Relaxed surfaces of Se8Bi10PbLaO (Cm)

Miller indices refer to the conventional cell with roughly a = 21.8 Å, b = 4.2 Å, c = 14.2 Å, beta = 108.9°. A slab's termination, or an adsorbate's site, needn't be the most stable one. Unless it was free, the lattice is the bulk crystal's, which may come from another functional.

A (001) slab (10 Bi, 1 La, 1 O, 1 Pb and 8 Se atoms), relaxed in RPBE with the first 9 atoms held:
21
Lattice="4.2199 0 0 -2.1099 11.1465 0 0 0 27.5308" pbc="T T F"
Se 0 2.466 11.15
Se 0 9.887 11.407
Se 2.11 6.127 11.643
Bi 2.11 8.796 13.311
Pb 2.11 1.263 13.392
Bi 0 5.044 13.568
Se 0 7.474 14.951
Se 2.11 11.055 15.012
Se 2.11 3.807 15.147
Se 2.11 1.292 7.81
Se 2.11 8.311 7.91
O 0 5.057 8.872
La 2.11 4.073 9.291
Bi 0 0.226 9.393
Bi 0 7.327 9.502
Bi -0.001 2.545 17.749
Bi 0 9.961 17.698
Bi 2.11 6.237 17.781
Bi 2.108 1.238 19.579
Bi -0.001 4.977 19.63
Bi 2.108 8.73 19.598

A (001) slab with H added as an adsorbate (20 Bi, 1 H, 2 La, 2 O, 2 Pb and 16 Se atoms), relaxed in RPBE with the first 28 atoms held:
43
Lattice="8.4397 0 0 -2.1099 11.1465 0 0 0 27.5308" pbc="T T F"
Bi 2.108 1.238 6.702
Bi 6.328 1.238 6.702
Bi -0.001 4.977 6.651
Bi 4.218 4.977 6.651
Bi 2.108 8.73 6.682
Bi 6.328 8.73 6.682
Bi -0.001 2.545 8.532
Bi 4.219 2.545 8.532
Bi 2.11 6.237 8.5
Bi 6.33 6.237 8.5
Bi 0 9.961 8.583
Bi 4.219 9.961 8.583
Se 2.11 3.807 11.134
Se 6.33 3.807 11.134
Se 0 7.474 11.33
Se 4.22 7.474 11.33
Se 2.11 11.055 11.269
Se 6.33 11.055 11.269
Bi 0 5.044 12.713
Bi 4.22 5.044 12.713
Pb 2.11 1.263 12.889
Pb 6.33 1.263 12.889
Bi 2.11 8.796 12.97
Bi 6.33 8.796 12.97
Se 2.11 6.127 14.638
Se 6.33 6.127 14.638
Se 0 9.887 14.874
Se 4.22 9.887 14.874
Se 4.222 2.438 15.123
Se 0.001 2.54 15.163
Bi 4.228 7.516 16.59
Bi -0.009 7.623 16.569
Bi -0.007 0.3 16.927
La 2.242 3.989 16.946
La 6.203 3.99 16.948
Bi 4.23 0.204 16.959
O 4.226 4.876 17.463
O 0.003 4.875 17.806
Se 2.105 8.492 18.244
Se 6.335 8.498 18.234
Se 2.127 1.282 18.528
Se 6.315 1.284 18.539
H 0.002 5.239 18.709

A (001) slab (20 Bi, 2 La, 2 O, 2 Pb and 16 Se atoms), relaxed in RPBE with the first 28 atoms held:
42
Lattice="8.4397 0 0 -2.1099 11.1465 0 0 0 27.5308" pbc="T T F"
Bi 2.108 1.238 6.702
Bi 6.328 1.238 6.702
Bi -0.001 4.977 6.651
Bi 4.218 4.977 6.651
Bi 2.108 8.73 6.682
Bi 6.328 8.73 6.682
Bi -0.001 2.545 8.532
Bi 4.219 2.545 8.532
Bi 2.11 6.237 8.5
Bi 6.33 6.237 8.5
Bi 0 9.961 8.583
Bi 4.219 9.961 8.583
Se 2.11 3.807 11.134
Se 6.33 3.807 11.134
Se 0 7.474 11.33
Se 4.22 7.474 11.33
Se 2.11 11.055 11.269
Se 6.33 11.055 11.269
Bi 0 5.044 12.713
Bi 4.22 5.044 12.713
Pb 2.11 1.263 12.889
Pb 6.33 1.263 12.889
Bi 2.11 8.796 12.97
Bi 6.33 8.796 12.97
Se 2.11 6.127 14.638
Se 6.33 6.127 14.638
Se 0 9.887 14.874
Se 4.22 9.887 14.874
Se 0 2.485 15.115
Se 4.223 2.483 15.109
Bi 0.001 7.336 16.778
Bi 4.218 7.328 16.775
Bi -0.001 0.233 16.867
Bi 4.222 0.239 16.87
La 2.109 4.084 16.987
La 6.334 4.087 16.989
O 0.004 5.068 17.414
O 4.219 5.065 17.412
Se 2.11 8.33 18.365
Se 6.329 8.311 18.369
Se 2.108 1.294 18.455
Se 6.333 1.297 18.456

A (001) slab with OH added as an adsorbate (20 Bi, 1 H, 2 La, 3 O, 2 Pb and 16 Se atoms), relaxed in RPBE with the first 30 atoms held:
44
Lattice="8.4397 0 0 -2.1099 11.1465 0 0 0 27.5308" pbc="T T F"
Se 2.11 1.292 6.56
Se 6.33 1.292 6.56
Se 2.11 8.311 6.66
Se 6.33 8.311 6.66
O 0 5.057 7.622
O 4.22 5.057 7.622
La 2.11 4.073 8.041
La 6.33 4.073 8.041
Bi 0 0.226 8.143
Bi 4.22 0.226 8.143
Bi 0 7.327 8.252
Bi 4.22 7.327 8.252
Se 0 2.466 9.9
Se 4.22 2.466 9.9
Se 0 9.887 10.157
Se 4.22 9.887 10.157
Se 2.11 6.127 10.393
Se 6.33 6.127 10.393
Pb 2.11 1.263 12.142
Pb 6.33 1.263 12.142
Bi 2.11 8.796 12.061
Bi 6.33 8.796 12.061
Bi 0 5.044 12.318
Bi 4.22 5.044 12.318
Se 0 7.474 13.701
Se 4.22 7.474 13.701
Se 2.11 11.055 13.762
Se 6.33 11.055 13.762
Se 2.11 3.807 13.897
Se 6.33 3.807 13.897
Bi -0.02 2.486 16.073
Bi 4.206 2.53 16.356
Bi 4.245 9.797 16.512
Bi -0.032 9.887 16.506
Bi 6.344 6.22 16.632
Bi 2.075 6.254 17.02
Bi 6.403 1.249 18.148
Bi 2.015 1.312 18.179
Bi -0.101 4.567 18.306
Bi 4.328 4.763 18.414
Bi 6.356 8.676 18.479
Bi 2.097 9.764 18.736
O 1.841 7.399 19.023
H 2.526 7.053 19.624

A (001) slab with OH added as an adsorbate (20 Bi, 1 H, 2 La, 3 O, 2 Pb and 16 Se atoms), relaxed in RPBE with the first 28 atoms held:
44
Lattice="8.4397 0 0 -2.1099 11.1465 0 0 0 27.5308" pbc="T T F"
Bi 2.108 1.238 6.702
Bi 6.328 1.238 6.702
Bi -0.001 4.977 6.651
Bi 4.218 4.977 6.651
Bi 2.108 8.73 6.682
Bi 6.328 8.73 6.682
Bi -0.001 2.545 8.532
Bi 4.219 2.545 8.532
Bi 2.11 6.237 8.5
Bi 6.33 6.237 8.5
Bi 0 9.961 8.583
Bi 4.219 9.961 8.583
Se 2.11 3.807 11.134
Se 6.33 3.807 11.134
Se 0 7.474 11.33
Se 4.22 7.474 11.33
Se 2.11 11.055 11.269
Se 6.33 11.055 11.269
Bi 0 5.044 12.713
Bi 4.22 5.044 12.713
Pb 2.11 1.263 12.889
Pb 6.33 1.263 12.889
Bi 2.11 8.796 12.97
Bi 6.33 8.796 12.97
Se 2.11 6.127 14.638
Se 6.33 6.127 14.638
Se 0 9.887 14.874
Se 4.22 9.887 14.874
Se -0.11 2.423 14.873
Se 4.29 2.477 14.942
Bi 4.203 0.38 16.73
Bi -0.001 0.212 16.788
Bi -0.014 7.276 16.762
Bi 4.271 7.277 16.764
La 6.358 4.046 16.99
O -0.153 5.148 17.553
O 4.422 5.15 17.561
Se 2.103 1.306 18.33
La 2.135 4.578 18.273
Se 6.343 8.486 18.287
Se 6.322 1.278 18.398
Se 2.122 7.85 18.492
O 2.128 4.392 20.367
H 2.115 4.349 21.332
